Relaxed structures from a DFT study of S at the coincidence interface of Mo(110) with Si-terminated 3C-SiC(111)

They can include metastable forms and reference structures, such as a clean host or a free molecule. Learned potentials proposed many of the starting structures, and made any amorphous part.

A slab (C40Mo70SSi40, net moment 2 μB), relaxed in r2SCAN with the first 32 atoms held:
151
Lattice="-2.7286 7.7175 0 -10.9142 0 0 0 0 34.14" pbc="T T F"
Si -5.492 0.038 13.994
Si -0.035 0.038 13.994
Si -10.912 3.148 14.042
Si -5.455 3.148 14.042
Si -8.202 4.701 14.045
Si -2.745 4.701 14.045
Si -10.917 6.227 13.978
Si -5.46 6.227 13.978
Si -8.182 1.572 14.055
Si -2.725 1.572 14.055
C -7.278 0.025 14.513
C -1.821 0.025 14.513
C -10.006 4.699 14.537
C -4.549 4.699 14.537
C -12.711 6.24 14.628
C -7.254 6.24 14.628
C -7.26 3.145 14.731
C -1.803 3.145 14.731
C -10.028 1.592 14.758
C -4.571 1.592 14.758
Mo -12.339 5.031 16.548
Mo -6.882 5.031 16.548
Mo -11.343 2.441 16.65
Mo -8.581 2.448 16.601
Mo -5.886 2.441 16.65
Mo -3.124 2.448 16.601
Mo -13.046 7.61 16.584
Mo -10.358 7.602 16.65
Mo -7.589 7.61 16.584
Mo -4.901 7.602 16.65
Mo -9.587 5.02 16.657
Mo -4.13 5.02 16.657
Si -5.511 0.048 6.503
Si -0.054 0.048 6.503
Si -8.242 1.587 6.505
Si -2.785 1.587 6.505
Si -10.97 3.135 6.502
Si -5.513 3.135 6.502
Si -8.239 4.676 6.501
Si -2.782 4.676 6.501
Si -10.967 6.224 6.502
Si -5.51 6.224 6.502
C -7.318 0.047 7.099
C -1.861 0.047 7.099
C -10.052 1.593 7.1
C -4.595 1.593 7.1
C -7.324 3.13 7.096
C -1.867 3.13 7.097
C -10.049 4.679 7.096
C -4.592 4.679 7.096
C -12.776 6.221 7.095
C -7.319 6.221 7.095
Si -7.311 0.047 8.999
Si -1.854 0.047 8.999
Si -10.044 1.594 9.001
Si -4.587 1.594 9.001
Si -7.317 3.132 8.998
Si -1.86 3.132 8.999
Si -10.041 4.678 8.998
Si -4.584 4.678 8.998
Si -12.766 6.22 8.997
Si -7.309 6.22 8.997
C -9.122 0.053 9.606
C -3.665 0.053 9.606
C -6.401 1.59 9.62
C -0.944 1.59 9.62
C -9.128 3.137 9.62
C -3.671 3.137 9.62
C -11.853 4.671 9.607
C -6.396 4.671 9.606
C -9.118 6.22 9.612
C -3.661 6.22 9.612
Si -9.112 0.05 11.498
Si -3.655 0.05 11.498
Si -6.395 1.593 11.516
Si -0.938 1.593 11.516
Si -9.121 3.14 11.52
Si -3.664 3.139 11.52
Si -11.844 4.674 11.501
Si -6.387 4.674 11.501
Si -9.115 6.217 11.507
Si -3.658 6.217 11.507
C -10.914 0.052 12.111
C -5.456 0.052 12.111
C -8.213 1.604 12.144
C -2.756 1.604 12.144
C -10.937 3.123 12.139
C -5.48 3.124 12.139
C -8.185 4.675 12.132
C -2.728 4.674 12.132
C -10.934 6.219 12.082
C -5.477 6.219 12.082
Mo -9.495 1.16 18.833
Mo -6.761 1.178 18.796
Mo -4.042 1.16 18.836
Mo -1.304 1.179 18.791
Mo -10.441 3.725 18.787
Mo -7.706 3.746 18.822
Mo -4.986 3.727 18.782
Mo -2.25 3.746 18.821
Mo -11.346 6.298 18.822
Mo -8.591 6.314 18.837
Mo -5.893 6.3 18.828
Mo -3.132 6.313 18.838
Mo -8.603 2.45 21.037
Mo -5.873 2.45 21.042
Mo -3.15 2.45 21.018
Mo -11.333 2.452 21.034
Mo -12.232 5.015 21.043
Mo -6.781 5.022 21.031
Mo -13.151 7.595 21.02
Mo -7.705 7.603 21.045
Mo -9.511 5.035 21.052
Mo -4.056 5.028 21.053
Mo -10.421 7.585 21.061
Mo -4.968 7.593 21.061
Mo -1.33 1.166 23.25
Mo -6.788 1.147 23.288
Mo -9.518 1.161 23.268
Mo -4.073 1.153 23.29
Mo -7.694 3.733 23.275
Mo -4.971 3.729 23.26
Mo -2.23 3.74 23.268
Mo -10.423 3.751 23.272
Mo -11.333 6.319 23.277
Mo -8.601 6.296 23.287
Mo -5.893 6.315 23.258
Mo -3.142 6.295 23.255
Mo -5.884 2.446 25.524
Mo -11.322 2.451 25.486
Mo -8.615 2.454 25.459
Mo -3.155 2.463 25.522
Mo -12.255 5.025 25.537
Mo -9.526 5.024 25.514
Mo -6.788 5.029 25.514
Mo -4.069 5.043 25.455
Mo -13.135 7.588 25.495
Mo -10.434 7.572 25.518
Mo -4.962 7.586 25.473
Mo -7.703 7.592 25.575
Mo -3.903 1.115 27.642
Mo -1.301 1.127 27.619
Mo -9.564 1.206 27.595
Mo -6.924 1.335 27.61
Mo -10.407 3.616 27.555
Mo -7.702 3.723 27.594
Mo -2.293 3.72 27.561
Mo -3.255 6.312 27.611
Mo -5.001 3.782 27.698
Mo -5.755 6.259 27.657
S -5.352 1.996 29.355

A slab (C40Mo70SSi40, net moment 9.8 μB), relaxed in r2SCAN with the first 32 atoms held:
151
Lattice="-2.7286 7.7175 0 -10.9142 0 0 0 0 34.14" pbc="T T F"
Si -5.492 0.038 13.994
Si -0.035 0.038 13.994
Si -10.912 3.148 14.042
Si -5.455 3.148 14.042
Si -8.202 4.701 14.045
Si -2.745 4.701 14.045
Si -10.917 6.227 13.978
Si -5.46 6.227 13.978
Si -8.182 1.572 14.055
Si -2.725 1.572 14.055
C -7.278 0.025 14.513
C -1.821 0.025 14.513
C -10.006 4.699 14.537
C -4.549 4.699 14.537
C -12.711 6.24 14.628
C -7.254 6.24 14.628
C -7.26 3.145 14.731
C -1.803 3.145 14.731
C -10.028 1.592 14.758
C -4.571 1.592 14.758
Mo -12.339 5.031 16.548
Mo -6.882 5.031 16.548
Mo -11.343 2.441 16.65
Mo -8.581 2.448 16.601
Mo -5.886 2.441 16.65
Mo -3.124 2.448 16.601
Mo -13.046 7.61 16.584
Mo -10.358 7.602 16.65
Mo -7.589 7.61 16.584
Mo -4.901 7.602 16.65
Mo -9.587 5.02 16.657
Mo -4.13 5.02 16.657
Si -5.509 0.048 6.498
Si -0.052 0.048 6.498
Si -8.241 1.59 6.499
Si -2.784 1.59 6.499
Si -10.969 3.135 6.498
Si -5.512 3.135 6.498
Si -8.238 4.677 6.498
Si -2.781 4.677 6.498
Si -10.965 6.221 6.496
Si -5.508 6.221 6.496
C -7.32 0.047 7.096
C -1.863 0.047 7.096
C -10.052 1.593 7.099
C -4.595 1.593 7.099
C -7.323 3.133 7.097
C -1.866 3.133 7.097
C -10.049 4.678 7.096
C -4.592 4.678 7.096
C -12.776 6.221 7.094
C -7.319 6.221 7.094
Si -7.312 0.047 8.997
Si -1.855 0.047 8.997
Si -10.045 1.594 9.001
Si -4.588 1.594 9.001
Si -7.317 3.133 8.999
Si -1.86 3.133 8.999
Si -10.041 4.678 8.998
Si -4.584 4.678 8.998
Si -12.767 6.221 8.997
Si -7.309 6.221 8.996
C -9.122 0.054 9.605
C -3.665 0.053 9.604
C -6.401 1.59 9.618
C -0.944 1.59 9.618
C -9.128 3.137 9.62
C -3.671 3.137 9.62
C -11.852 4.672 9.606
C -6.395 4.672 9.605
C -9.118 6.221 9.61
C -3.661 6.221 9.61
Si -3.654 0.05 11.498
Si -9.111 0.05 11.498
Si -6.394 1.593 11.515
Si -0.937 1.593 11.516
Si -9.121 3.14 11.52
Si -3.664 3.14 11.52
Si -11.844 4.675 11.501
Si -6.387 4.675 11.5
Si -9.115 6.217 11.507
Si -3.658 6.217 11.507
C -10.913 0.052 12.11
C -5.456 0.053 12.11
C -8.213 1.605 12.143
C -2.756 1.604 12.143
C -10.936 3.124 12.138
C -5.48 3.124 12.138
C -8.185 4.675 12.131
C -2.728 4.675 12.13
C -10.933 6.219 12.081
C -5.477 6.219 12.081
Mo -9.497 1.16 18.832
Mo -6.76 1.179 18.794
Mo -4.041 1.16 18.834
Mo -1.303 1.178 18.793
Mo -10.441 3.726 18.786
Mo -7.707 3.746 18.82
Mo -4.987 3.727 18.782
Mo -2.249 3.747 18.822
Mo -11.346 6.299 18.824
Mo -8.591 6.312 18.835
Mo -5.893 6.3 18.828
Mo -3.131 6.313 18.838
Mo -8.604 2.449 21.035
Mo -11.336 2.452 21.037
Mo -5.873 2.451 21.037
Mo -3.15 2.452 21.015
Mo -12.234 5.014 21.047
Mo -9.512 5.034 21.05
Mo -6.78 5.022 21.029
Mo -13.151 7.592 21.025
Mo -7.703 7.601 21.044
Mo -4.053 5.029 21.055
Mo -10.424 7.581 21.056
Mo -4.966 7.591 21.058
Mo -1.332 1.169 23.247
Mo -9.514 1.163 23.268
Mo -6.782 1.152 23.273
Mo -4.062 1.157 23.27
Mo -7.697 3.741 23.271
Mo -4.967 3.737 23.261
Mo -2.231 3.746 23.284
Mo -10.422 3.754 23.278
Mo -11.329 6.317 23.281
Mo -8.601 6.296 23.284
Mo -5.883 6.312 23.258
Mo -3.141 6.306 23.262
Mo -5.913 2.438 25.471
Mo -11.32 2.456 25.489
Mo -8.603 2.452 25.463
Mo -3.163 2.454 25.517
Mo -9.525 5.02 25.527
Mo -6.794 5.026 25.516
Mo -4.061 5.021 25.501
Mo -13.137 7.604 25.482
Mo -10.409 7.585 25.514
Mo -7.695 7.582 25.539
Mo -4.962 7.594 25.479
Mo -12.256 5.041 25.564
Mo -1.31 1.14 27.63
Mo -9.591 1.201 27.59
Mo -4.023 1.185 27.563
Mo -6.818 1.297 27.557
Mo -10.383 3.588 27.567
Mo -7.594 3.676 27.634
Mo -2.205 3.664 27.625
Mo -5.825 6.362 27.62
Mo -3.269 6.397 27.649
Mo -5.054 3.766 27.691
S -3.552 4.714 29.364

A slab (C40Mo70SSi40, net moment 6.7 μB), relaxed in r2SCAN with the first 32 atoms held:
151
Lattice="-2.7286 7.7175 0 -10.9142 0 0 0 0 34.14" pbc="T T F"
Si -5.492 0.038 13.994
Si -0.035 0.038 13.994
Si -10.912 3.148 14.042
Si -5.455 3.148 14.042
Si -8.202 4.701 14.045
Si -2.745 4.701 14.045
Si -10.917 6.227 13.978
Si -5.46 6.227 13.978
Si -8.182 1.572 14.055
Si -2.725 1.572 14.055
C -7.278 0.025 14.513
C -1.821 0.025 14.513
C -10.006 4.699 14.537
C -4.549 4.699 14.537
C -12.711 6.24 14.628
C -7.254 6.24 14.628
C -7.26 3.145 14.731
C -1.803 3.145 14.731
C -10.028 1.592 14.758
C -4.571 1.592 14.758
Mo -12.339 5.031 16.548
Mo -6.882 5.031 16.548
Mo -11.343 2.441 16.65
Mo -8.581 2.448 16.601
Mo -5.886 2.441 16.65
Mo -3.124 2.448 16.601
Mo -13.046 7.61 16.584
Mo -10.358 7.602 16.65
Mo -7.589 7.61 16.584
Mo -4.901 7.602 16.65
Mo -9.587 5.02 16.657
Mo -4.13 5.02 16.657
S -3.665 0.063 4.836
Si -10.959 3.118 6.441
Si -2.785 4.691 6.414
Si -10.955 6.208 6.441
Si -0.052 0.044 6.5
Si -8.233 1.6 6.451
Si -5.528 3.138 6.483
Si -8.241 4.679 6.507
Si -5.382 0.057 6.568
Si -2.848 1.484 6.561
Si -5.574 6.334 6.567
C -7.252 0.047 6.977
C -1.905 3.083 6.966
C -4.625 4.738 6.977
C -10.042 1.584 7.077
C -7.326 3.134 7.088
C -10.057 4.668 7.073
C -12.767 6.213 7.064
C -1.839 0.05 7.184
C -4.606 1.63 7.183
C -7.332 6.205 7.184
Si -7.288 0.044 8.964
Si -10.038 1.595 8.985
Si -7.32 3.131 8.999
Si -1.871 3.117 8.955
Si -10.046 4.67 8.983
Si -4.593 4.703 8.968
Si -12.761 6.214 8.973
Si -1.839 0.049 9.059
Si -4.598 1.611 9.06
Si -7.319 6.211 9.061
C -9.106 0.049 9.56
C -3.666 0.058 9.628
C -6.41 1.589 9.617
C -0.937 1.601 9.61
C -9.128 3.136 9.604
C -3.673 3.16 9.591
C -11.861 4.656 9.561
C -6.389 4.665 9.604
C -9.13 6.216 9.606
C -3.651 6.216 9.605
Si -9.106 0.048 11.484
Si -3.655 0.051 11.519
Si -6.402 1.59 11.525
Si -0.933 1.602 11.519
Si -9.121 3.14 11.517
Si -3.661 3.151 11.519
Si -11.847 4.667 11.487
Si -6.381 4.669 11.509
Si -9.124 6.215 11.513
Si -3.652 6.211 11.512
C -5.461 0.05 12.105
C -10.911 0.054 12.091
C -8.216 1.602 12.131
C -2.754 1.611 12.13
C -10.934 3.128 12.127
C -5.476 3.12 12.127
C -8.183 4.674 12.117
C -2.723 4.674 12.121
C -10.94 6.214 12.063
C -5.472 6.217 12.074
Mo -9.496 1.159 18.832
Mo -6.761 1.178 18.795
Mo -4.041 1.158 18.833
Mo -1.302 1.176 18.791
Mo -10.442 3.724 18.785
Mo -7.707 3.744 18.82
Mo -4.987 3.726 18.782
Mo -2.25 3.744 18.821
Mo -11.346 6.297 18.822
Mo -8.593 6.312 18.836
Mo -5.893 6.297 18.825
Mo -3.132 6.312 18.838
Mo -11.334 2.449 21.037
Mo -8.604 2.449 21.035
Mo -5.872 2.449 21.037
Mo -3.147 2.449 21.013
Mo -12.23 5.014 21.045
Mo -6.783 5.021 21.029
Mo -13.149 7.591 21.025
Mo -7.703 7.598 21.041
Mo -9.513 5.034 21.052
Mo -4.054 5.026 21.051
Mo -10.423 7.583 21.059
Mo -4.968 7.591 21.058
Mo -1.328 1.164 23.249
Mo -6.786 1.147 23.274
Mo -9.515 1.163 23.274
Mo -4.065 1.153 23.276
Mo -10.42 3.749 23.278
Mo -7.694 3.734 23.273
Mo -4.964 3.73 23.254
Mo -2.229 3.743 23.273
Mo -11.332 6.316 23.285
Mo -8.604 6.296 23.287
Mo -5.883 6.309 23.254
Mo -3.139 6.304 23.256
Mo -8.603 2.447 25.47
Mo -5.892 2.442 25.494
Mo -3.146 2.447 25.51
Mo -11.316 2.454 25.494
Mo -12.246 5.032 25.54
Mo -9.524 5.026 25.523
Mo -6.797 5.026 25.504
Mo -4.065 5.024 25.478
Mo -13.139 7.587 25.503
Mo -10.413 7.588 25.523
Mo -7.691 7.581 25.54
Mo -4.958 7.588 25.479
Mo -1.293 1.117 27.63
Mo -9.601 1.223 27.61
Mo -4.001 1.181 27.568
Mo -6.818 1.293 27.57
Mo -10.393 3.6 27.567
Mo -7.604 3.67 27.612
Mo -2.293 3.714 27.568
Mo -5.002 3.775 27.629
Mo -5.766 6.286 27.632
Mo -3.257 6.328 27.632

A slab (C40Mo69SSi40, net moment 9.8 μB), relaxed in r2SCAN with the first 32 atoms held:
150
Lattice="-2.7286 7.7175 0 -10.9142 0 0 0 0 34.14" pbc="T T F"
Si -5.492 0.038 13.994
Si -0.035 0.038 13.994
Si -10.912 3.148 14.042
Si -5.455 3.148 14.042
Si -8.202 4.701 14.045
Si -2.745 4.701 14.045
Si -10.917 6.227 13.978
Si -5.46 6.227 13.978
Si -8.182 1.572 14.055
Si -2.725 1.572 14.055
C -7.278 0.025 14.513
C -1.821 0.025 14.513
C -10.006 4.699 14.537
C -4.549 4.699 14.537
C -12.711 6.24 14.628
C -7.254 6.24 14.628
C -7.26 3.145 14.731
C -1.803 3.145 14.731
C -10.028 1.592 14.758
C -4.571 1.592 14.758
Mo -12.339 5.031 16.548
Mo -6.882 5.031 16.548
Mo -11.343 2.441 16.65
Mo -8.581 2.448 16.601
Mo -5.886 2.441 16.65
Mo -3.124 2.448 16.601
Mo -13.046 7.61 16.584
Mo -10.358 7.602 16.65
Mo -7.589 7.61 16.584
Mo -4.901 7.602 16.65
Mo -9.587 5.02 16.657
Mo -4.13 5.02 16.657
Si -5.509 0.048 6.498
Si -0.052 0.048 6.498
Si -8.241 1.59 6.499
Si -2.784 1.59 6.499
Si -10.969 3.135 6.498
Si -5.512 3.135 6.498
Si -8.239 4.677 6.498
Si -2.782 4.677 6.498
Si -10.966 6.221 6.496
Si -5.509 6.221 6.496
C -7.32 0.047 7.096
C -1.863 0.047 7.096
C -10.052 1.593 7.099
C -4.595 1.593 7.099
C -7.324 3.133 7.097
C -1.867 3.133 7.097
C -10.049 4.678 7.096
C -4.592 4.678 7.096
C -12.776 6.221 7.094
C -7.319 6.221 7.094
Si -7.312 0.047 8.997
Si -1.855 0.047 8.997
Si -10.045 1.594 9.001
Si -4.588 1.594 9.001
Si -7.318 3.133 8.999
Si -1.86 3.133 8.999
Si -10.041 4.678 8.998
Si -4.584 4.678 8.998
Si -12.767 6.221 8.997
Si -7.31 6.221 8.996
C -9.122 0.053 9.605
C -3.665 0.053 9.604
C -6.402 1.59 9.618
C -0.945 1.59 9.618
C -9.129 3.137 9.62
C -3.671 3.137 9.62
C -11.853 4.672 9.606
C -6.396 4.672 9.605
C -9.118 6.221 9.61
C -3.661 6.221 9.61
Si -9.112 0.05 11.498
Si -3.655 0.05 11.498
Si -6.395 1.593 11.515
Si -0.938 1.593 11.515
Si -9.121 3.14 11.52
Si -3.664 3.139 11.52
Si -11.844 4.675 11.501
Si -6.387 4.675 11.5
Si -9.115 6.217 11.507
Si -3.658 6.217 11.507
C -10.914 0.053 12.11
C -5.457 0.052 12.11
C -8.213 1.604 12.143
C -2.756 1.604 12.143
C -10.937 3.124 12.138
C -5.48 3.124 12.138
C -8.185 4.675 12.131
C -2.728 4.674 12.131
C -10.934 6.219 12.081
C -5.477 6.219 12.081
Mo -9.498 1.159 18.834
Mo -6.762 1.178 18.793
Mo -4.041 1.16 18.835
Mo -1.302 1.178 18.797
Mo -10.439 3.723 18.785
Mo -7.706 3.747 18.822
Mo -4.986 3.724 18.781
Mo -2.247 3.746 18.822
Mo -11.348 6.297 18.821
Mo -8.591 6.311 18.839
Mo -5.894 6.301 18.823
Mo -3.133 6.31 18.835
Mo -8.602 2.45 21.035
Mo -11.338 2.451 21.033
Mo -5.872 2.452 21.046
Mo -3.153 2.454 21.021
Mo -12.233 5.014 21.041
Mo -6.772 5.016 21.031
Mo -4.051 5.036 21.044
Mo -13.141 7.598 21.033
Mo -7.702 7.6 21.038
Mo -9.517 5.034 21.059
Mo -10.418 7.587 21.061
Mo -4.966 7.588 21.058
Mo -1.329 1.171 23.249
Mo -6.793 1.139 23.279
Mo -9.532 1.169 23.258
Mo -4.058 1.151 23.27
Mo -10.419 3.75 23.281
Mo -7.696 3.735 23.276
Mo -4.972 3.719 23.279
Mo -2.223 3.745 23.262
Mo -11.322 6.333 23.302
Mo -8.585 6.291 23.268
Mo -5.892 6.31 23.253
Mo -3.143 6.299 23.265
Mo -10.406 7.561 25.433
Mo -8.575 2.426 25.484
Mo -11.333 2.463 25.488
Mo -5.866 2.459 25.473
Mo -3.144 2.457 25.527
Mo -9.51 5.029 25.513
Mo -6.805 5.017 25.536
Mo -4.036 5.048 25.457
Mo -13.141 7.609 25.526
Mo -7.708 7.613 25.512
Mo -4.967 7.592 25.491
Mo -12.238 5.04 25.556
Mo -7.657 3.515 27.515
Mo -4.089 1.168 27.587
Mo -10.388 3.616 27.596
Mo -2.275 3.704 27.569
Mo -4.916 3.815 27.647
Mo -5.802 6.288 27.589
Mo -3.241 6.329 27.608
Mo -1.31 1.126 27.653
Mo -9.717 1.3 27.651
S -6.056 2.061 28.792
